Relaxed structures: R-3m Sb(0001) on Fd-3m Si(111)

7 cells of Sb(0001) on 9 of Si(111), with [1-540] along [10-1]; the film is strained by +0.6% and +0.6% in the plane and −0.7% along its normal. The learned potential PET-MAD placed the film on the substrate, for up to three pairs of terminations. DFT then relaxed up to 6 Å on each side of the interface, with the rest of the substrate held and the rest of the film rigid, and the same atoms of each slab alone.

The strained slab of R-3m Sb(0001) alone (Sb56), relaxed in r2SCAN+rVV10:
56
Lattice="11.5209 0 0 -5.7604 9.9774 0 0 0 25.92" pbc="T T F"
Sb 7.363 0.765 6.548
Sb -0.042 2.191 6.548
Sb 4.073 3.615 6.546
Sb 8.187 5.041 6.546
Sb 0.78 6.466 6.547
Sb 4.895 7.891 6.548
Sb -2.511 9.317 6.546
Sb 4.894 1.24 8.058
Sb 9.009 2.666 8.058
Sb 1.604 4.091 8.058
Sb 5.718 5.516 8.058
Sb -1.689 6.942 8.057
Sb 2.426 8.367 8.058
Sb -4.979 9.793 8.058
Sb 9.828 0.281 10.349
Sb 2.422 1.706 10.35
Sb 6.536 3.131 10.35
Sb -0.87 4.557 10.35
Sb 3.245 5.982 10.35
Sb -4.162 7.407 10.35
Sb -0.047 8.833 10.35
Sb 7.359 0.758 11.845
Sb -0.047 2.184 11.845
Sb 4.068 3.609 11.845
Sb 8.182 5.034 11.845
Sb 0.776 6.46 11.845
Sb 4.89 7.885 11.845
Sb -2.516 9.31 11.845
Sb 4.89 1.233 14.09
Sb 9.005 2.659 14.09
Sb 1.599 4.084 14.09
Sb 5.713 5.509 14.09
Sb -1.693 6.935 14.09
Sb 2.422 8.36 14.09
Sb -4.985 9.785 14.09
Sb 9.828 0.29 15.569
Sb 2.421 1.715 15.569
Sb 6.536 3.141 15.569
Sb -0.87 4.566 15.569
Sb 3.244 5.991 15.569
Sb -4.162 7.417 15.569
Sb -0.047 8.842 15.569
Sb 7.358 0.763 17.871
Sb -0.048 2.188 17.871
Sb 4.066 3.614 17.871
Sb 8.181 5.039 17.871
Sb 0.775 6.464 17.871
Sb 4.889 7.89 17.871
Sb -2.517 9.315 17.871
Sb 4.888 1.236 19.361
Sb 9.003 2.662 19.361
Sb 1.596 4.087 19.361
Sb 5.711 5.512 19.361
Sb -1.695 6.938 19.361
Sb 2.419 8.363 19.361
Sb -4.987 9.788 19.361
